Relaxed structures: I4/mmm Sr3Ti2O7(001) on I-4 Cu2ZnSnS4(001)

4 cells of Sr3Ti2O7(001) on 2 of Cu2ZnSnS4(001), with [100] along [110]; the film is strained by −2.1% and −2.1% in the plane and +1.6% along its normal. The learned potential PET-MAD placed the film on the substrate, for up to three pairs of terminations. DFT then relaxed up to 6 Å on each side of the interface, with the rest of the substrate held and the rest of the film rigid, and the same atoms of each slab alone.

The interface (20 Cu, 56 O, 40 S, 10 Sn, 24 Sr, 16 Ti and 10 Zn atoms), relaxed in r2SCAN+rVV10:
176
Lattice="5.3958 5.3958 0 -5.3958 5.3958 0 0 0 60.48" pbc="T T F"
Sn -2.011 4.812 7.004
Cu -0.123 2.827 7.923
S 1.45 4.235 8.122
S 3.944 6.588 8.123
S -4.053 4.078 8.224
S -1.204 6.821 8.205
Zn 2.673 2.724 9.294
Cu 0.039 0.102 9.395
Zn 2.616 7.963 9.379
Cu -0.026 5.345 9.456
S 4.023 4.155 10.74
S -1.45 4.073 10.81
S 1.371 6.588 10.829
S -3.949 6.685 10.794
Sn 0.007 2.693 12.136
Sn -0.009 8.102 12.12
Cu -2.689 5.389 12.178
Cu 2.738 5.356 12.172
S -3.968 4.091 13.57
S 1.427 4.091 13.57
S -1.427 6.701 13.57
S 3.968 6.701 13.57
Zn 0 0 14.87
Cu -2.698 2.698 14.87
Cu 2.698 2.698 14.87
Zn 0 5.396 14.87
S 1.305 1.427 16.17
S -1.305 3.968 16.17
S 1.305 6.823 16.17
S -1.305 9.364 16.17
Cu 0 2.698 17.562
Sn -2.698 5.396 17.562
Sn 2.698 5.396 17.562
Cu 0 8.094 17.562
S -1.27 1.393 18.955
S 1.27 4.003 18.955
S -1.27 6.789 18.955
S 1.27 9.399 18.955
Cu 0 0 20.255
Zn -2.698 2.698 20.255
Zn 2.698 2.698 20.255
Cu 0 5.396 20.255
S -1.393 4.125 21.554
S 4.003 4.125 21.554
S -4.003 6.666 21.554
S 1.393 6.666 21.554
Sn 0 2.698 22.947
Cu -2.698 5.396 22.947
Cu 2.698 5.396 22.947
Sn 0 8.094 22.947
S -3.968 4.091 24.339
S 1.427 4.091 24.339
S -1.427 6.701 24.339
S 3.968 6.701 24.339
Zn 0 0 25.639
Cu -2.698 2.698 25.639
Cu 2.698 2.698 25.639
Zn 0 5.396 25.639
S 1.305 1.427 26.939
S -1.305 3.968 26.939
S 1.305 6.823 26.939
S -1.305 9.364 26.939
Cu 0.042 2.736 28.306
Sn 2.66 5.35 28.336
Sn -2.627 5.47 28.342
Cu -0.113 7.975 28.326
S 1.149 9.485 29.529
S -1.351 1.49 29.614
S 1.302 3.929 29.778
S -1.221 6.74 29.902
Zn 2.449 8.225 30.846
Cu -0.053 0.082 30.867
Zn 2.732 2.757 31.236
Cu 0.101 5.301 31.2
S -1.398 3.84 32.33
S 1.553 6.716 32.348
S -4.039 6.584 32.401
S -1.117 9.444 32.401
Sn 4.082 6.634 32.839
Cu -3.355 4.578 33.238
O -1.199 1.332 34.854
O -3.811 4.156 35.184
Sr -1.066 4.139 35.314
O 1.549 4.127 35.317
O -1.156 6.788 35.314
Sr 1.51 6.819 35.309
Sr -3.812 6.855 35.339
Sr -1.168 9.457 35.326
O -2.353 2.876 37.121
Ti -3.83 4.126 37.146
O -5.331 5.363 37.142
O 0.294 2.63 37.171
Ti 1.557 4.124 37.169
O 2.788 5.613 37.207
Ti -1.143 6.811 37.164
O 0.33 8.06 37.216
Ti -1.149 1.413 37.349
O 0.082 5.347 37.29
O -2.625 5.586 37.267
O -2.379 8.282 37.278
O -1.145 1.426 39.188
O -3.845 4.108 39.192
O 1.547 4.109 39.241
Sr -1.153 4.168 39.215
Sr -3.788 6.834 39.215
Sr 1.492 6.803 39.212
Sr -1.137 9.46 39.213
O -1.14 6.824 39.254
Ti -1.146 1.42 41.221
O -2.496 2.767 41.196
O 0.203 2.767 41.197
Ti -3.844 4.118 41.221
Ti 1.552 4.118 41.221
O -5.194 5.465 41.196
O -2.494 5.465 41.197
O 0.202 5.465 41.196
O 2.901 5.465 41.197
Ti -1.146 6.816 41.221
O -2.496 8.163 41.196
O 0.203 8.163 41.197
Sr -1.146 4.119 43.043
Sr -3.844 6.817 43.043
Sr 1.552 6.817 43.043
Sr -1.146 9.514 43.043
O -1.146 1.419 43.21
O -3.844 4.117 43.21
O 1.552 4.117 43.21
O -1.146 6.815 43.21
O -1.146 4.115 45.541
O -3.844 6.813 45.541
O 1.552 6.813 45.541
O -1.146 9.511 45.541
Sr -1.146 1.421 45.707
Sr -3.844 4.119 45.707
Sr 1.552 4.119 45.707
Sr -1.146 6.817 45.707
Ti -1.146 4.117 47.53
Ti -3.844 6.815 47.53
Ti 1.552 6.815 47.53
Ti -1.146 9.513 47.53
O -2.494 2.767 47.556
O 0.202 2.767 47.553
O -5.192 5.465 47.556
O -2.496 5.464 47.553
O 0.203 5.465 47.556
O 2.899 5.464 47.553
O -2.494 8.162 47.556
O 0.202 8.162 47.553
Sr -1.143 1.422 49.509
Sr -3.841 4.12 49.509
O -1.146 4.115 49.522
Sr 1.555 4.12 49.509
O -3.844 6.813 49.522
Sr -1.143 6.818 49.509
O 1.551 6.813 49.522
O -1.147 9.511 49.522
O -2.494 2.765 51.512
O 0.202 2.765 51.512
Ti -1.144 4.118 51.548
O -5.192 5.463 51.512
O -2.496 5.463 51.512
O 0.204 5.463 51.512
O 2.9 5.463 51.512
Ti -3.842 6.816 51.548
Ti 1.554 6.816 51.548
O -2.494 8.161 51.512
O 0.202 8.161 51.512
Ti -1.144 9.514 51.548
Sr -1.142 1.422 53.315
Sr -3.84 4.12 53.315
Sr 1.556 4.12 53.315
Sr -1.142 6.818 53.315
O -1.146 4.114 53.488
O -3.844 6.812 53.488
O 1.552 6.812 53.488
O -1.146 9.51 53.488

The strained slab of I4/mmm Sr3Ti2O7(001) alone (56 O, 24 Sr and 16 Ti atoms), relaxed in r2SCAN+rVV10:
96
Lattice="5.3958 5.3958 0 -5.3958 5.3958 0 0 0 32" pbc="T T F"
O -1.149 1.417 6.879
O -3.847 4.114 6.879
O 1.548 4.114 6.879
O -1.149 6.813 6.879
Sr -1.151 4.116 7.015
Sr -3.848 6.814 7.014
Sr 1.548 6.814 7.014
Sr -1.151 9.512 7.014
Ti -1.149 1.418 8.826
Ti -3.848 4.116 8.825
Ti 1.548 4.116 8.825
Ti -1.15 6.814 8.825
O 0.381 2.584 8.86
O -2.317 2.946 8.859
O 0.019 5.283 8.859
O -2.679 5.644 8.859
O 2.717 5.644 8.859
O 0.381 7.98 8.859
O -2.317 8.342 8.859
O 0.019 10.678 8.859
O -1.15 1.417 10.845
O -3.847 4.115 10.845
O 1.548 4.115 10.845
O -1.15 6.813 10.845
Sr -1.15 4.115 10.87
Sr -3.847 6.813 10.871
Sr 1.549 6.813 10.87
Sr -1.15 9.511 10.87
Ti -1.149 1.418 12.849
O -2.5 2.765 12.824
O 0.2 2.765 12.825
Ti -3.847 4.116 12.849
Ti 1.549 4.116 12.849
O -5.198 5.463 12.824
O -2.498 5.463 12.825
O 0.198 5.463 12.824
O 2.898 5.463 12.825
Ti -1.149 6.814 12.849
O -2.5 8.161 12.824
O 0.2 8.161 12.825
Sr -1.15 4.116 14.671
Sr -3.848 6.814 14.671
Sr 1.548 6.814 14.671
Sr -1.15 9.512 14.671
O -1.15 1.417 14.839
O -3.848 4.115 14.839
O 1.548 4.115 14.839
O -1.15 6.813 14.839
O -1.15 4.113 17.169
O -3.848 6.81 17.169
O 1.548 6.81 17.169
O -1.15 9.508 17.169
Sr -1.15 1.419 17.336
Sr -3.848 4.117 17.336
Sr 1.548 4.117 17.336
Sr -1.15 6.815 17.336
O -2.498 2.764 19.184
O 0.198 2.764 19.182
Ti -1.149 4.115 19.158
O -5.196 5.462 19.184
O -2.5 5.462 19.182
O 0.2 5.462 19.184
O 2.896 5.462 19.182
Ti -3.847 6.813 19.158
Ti 1.549 6.813 19.158
O -2.498 8.16 19.184
O 0.198 8.16 19.182
Ti -1.149 9.511 19.158
Sr -1.146 1.42 21.137
Sr -3.844 4.118 21.137
O -1.15 4.113 21.15
Sr 1.552 4.118 21.137
O -3.848 6.811 21.15
Sr -1.146 6.816 21.137
O 1.548 6.811 21.15
O -1.15 9.508 21.15
O -2.498 2.763 23.14
O 0.198 2.763 23.14
O -5.196 5.461 23.14
O -2.5 5.461 23.14
O 0.2 5.461 23.14
O 2.896 5.461 23.14
O -2.498 8.159 23.14
O 0.198 8.158 23.14
Ti -1.148 4.115 23.176
Ti -3.846 6.813 23.176
Ti 1.55 6.813 23.176
Ti -1.148 9.511 23.176
Sr -1.146 1.42 24.943
Sr -3.844 4.118 24.943
Sr 1.552 4.118 24.943
Sr -1.146 6.816 24.943
O -1.15 4.112 25.116
O -3.848 6.81 25.116
O 1.548 6.81 25.116
O -1.15 9.508 25.116

The interface (20 Cu, 56 O, 40 S, 10 Sn, 24 Sr, 16 Ti and 10 Zn atoms), relaxed in r2SCAN+rVV10:
176
Lattice="5.3958 5.3958 0 -5.3958 5.3958 0 0 0 60.48" pbc="T T F"
Cu 2.668 2.717 7.174
Zn 0.033 10.752 7.347
S -1.291 3.991 7.734
S 1.276 6.786 7.73
S 1.306 1.464 8.13
S -1.312 9.31 8.125
Cu -0.228 2.874 9.347
Sn -2.445 5.202 9.322
Sn 2.458 5.595 9.312
Cu 0.237 7.917 9.344
S -1.304 1.371 10.718
S 1.247 4.002 10.715
S -1.238 6.794 10.722
S 1.303 9.428 10.714
Zn -2.701 2.701 12.024
Zn 2.698 2.699 11.995
Cu 0.001 5.392 12.038
Cu 5.391 5.397 12.007
S -1.393 4.125 13.315
S 4.003 4.125 13.315
S -4.003 6.666 13.315
S 1.393 6.666 13.315
Sn 0 2.698 14.707
Cu -2.698 5.396 14.707
Cu 2.698 5.396 14.707
Sn 0 8.094 14.707
S -3.968 4.091 16.099
S 1.427 4.091 16.099
S -1.427 6.701 16.099
S 3.968 6.701 16.099
Zn 0 0 17.399
Cu -2.698 2.698 17.399
Cu 2.698 2.698 17.399
Zn 0 5.396 17.399
S 1.305 1.427 18.699
S -1.305 3.968 18.699
S 1.305 6.823 18.699
S -1.305 9.364 18.699
Cu 0 2.698 20.091
Sn -2.698 5.396 20.091
Sn 2.698 5.396 20.091
Cu 0 8.094 20.091
S -1.27 1.393 21.484
S 1.27 4.003 21.484
S -1.27 6.789 21.484
S 1.27 9.399 21.484
Cu 0 0 22.784
Zn -2.698 2.698 22.784
Zn 2.698 2.698 22.784
Cu 0 5.396 22.784
S -1.393 4.125 24.084
S 4.003 4.125 24.084
S -4.003 6.666 24.084
S 1.393 6.666 24.084
Sn 0 2.698 25.476
Cu -2.698 5.396 25.476
Cu 2.698 5.396 25.476
Sn 0 8.094 25.476
S -3.968 4.091 26.868
S 1.427 4.091 26.868
S -1.427 6.701 26.868
S 3.968 6.701 26.868
Zn 0.011 0.013 28.171
Zn -0.001 5.399 28.166
Cu -2.696 8.094 28.165
Cu 2.697 8.093 28.168
S -1.252 9.319 29.447
S 1.277 1.477 29.473
S -1.309 3.966 29.468
S 1.315 6.818 29.471
Sn 2.67 5.287 30.801
Sn -2.663 5.467 30.821
Cu -0.018 2.761 30.929
Cu 0.056 8.068 30.927
S -1.316 1.329 32.196
S -4.209 4.208 32.235
S 1.429 3.88 32.311
S -1.328 6.841 32.273
Cu -0.18 5.137 33.106
Zn 2.347 7.865 33.051
O 2.164 7.654 34.916
O -0.513 4.904 35.047
Sr 2.301 4.934 35.139
Sr -3.201 5.042 35.145
Sr -0.418 2.24 35.152
O 2.18 2.251 35.171
O 4.915 4.922 35.163
Sr -0.522 7.69 35.164
Ti 2.213 2.266 37.035
O -2.043 3.783 37.008
Ti -0.48 4.952 37.038
Ti 4.92 4.955 37.027
O 1.053 6.114 36.99
O 3.732 6.502 37.027
O 0.661 3.418 37.102
O 3.373 3.786 37.111
O -4.354 6.115 37.114
O -1.647 6.478 37.068
Ti 2.211 7.658 37.115
O 0.68 8.793 37.081
O -0.495 4.955 39.035
O 2.213 7.636 39.02
Sr -0.458 2.23 39.07
O 2.21 2.248 39.091
Sr 2.207 4.926 39.067
Sr -3.186 4.976 39.067
O 4.897 4.956 39.084
Sr -0.526 7.667 39.071
O 0.858 0.901 41.039
O -1.839 3.599 41.039
O 0.857 3.599 41.038
O 3.556 3.599 41.039
O -1.841 6.297 41.038
O 0.858 6.297 41.039
O 3.555 6.297 41.038
O 0.857 8.995 41.038
Ti 2.207 2.252 41.063
Ti -0.491 4.95 41.063
Ti 4.905 4.95 41.063
Ti 2.207 7.648 41.063
Sr -0.491 2.252 42.885
Sr -3.189 4.95 42.885
Sr 2.207 4.95 42.885
Sr -0.491 7.648 42.885
O 2.207 2.251 43.053
O -0.491 4.949 43.053
O 4.904 4.949 43.053
O 2.206 7.647 43.053
O -0.491 2.249 45.383
O -3.189 4.947 45.383
O 2.207 4.947 45.383
O -0.491 7.645 45.383
Sr 2.207 2.253 45.55
Sr -0.491 4.951 45.55
Sr 4.905 4.951 45.55
Sr 2.207 7.649 45.55
O 0.857 0.9 47.396
Ti -0.491 2.251 47.372
O -1.841 3.598 47.396
O 0.858 3.598 47.398
O 3.554 3.598 47.396
Ti -3.189 4.949 47.372
Ti 2.207 4.949 47.372
O -1.839 6.296 47.398
O 0.856 6.296 47.396
O 3.556 6.296 47.398
Ti -0.491 7.647 47.372
O 0.859 8.994 47.398
O -0.491 2.249 49.364
Sr 2.21 2.254 49.352
O -3.189 4.947 49.364
O 2.206 4.947 49.364
Sr -0.488 4.952 49.352
Sr 4.908 4.952 49.352
O -0.492 7.645 49.364
Sr 2.21 7.649 49.352
O 0.857 0.899 51.354
Ti -0.489 2.252 51.39
O -1.841 3.597 51.354
O 0.859 3.597 51.355
O 3.555 3.597 51.354
Ti -3.187 4.95 51.39
Ti 2.209 4.95 51.39
O -1.839 6.295 51.355
O 0.857 6.295 51.354
O 3.556 6.295 51.355
Ti -0.489 7.648 51.39
O 0.859 8.993 51.355
Sr 2.211 2.254 53.157
Sr -0.487 4.952 53.157
Sr 4.909 4.952 53.157
Sr 2.211 7.65 53.157
O -0.491 2.248 53.33
O -3.189 4.946 53.33
O 2.207 4.946 53.33
O -0.491 7.644 53.33
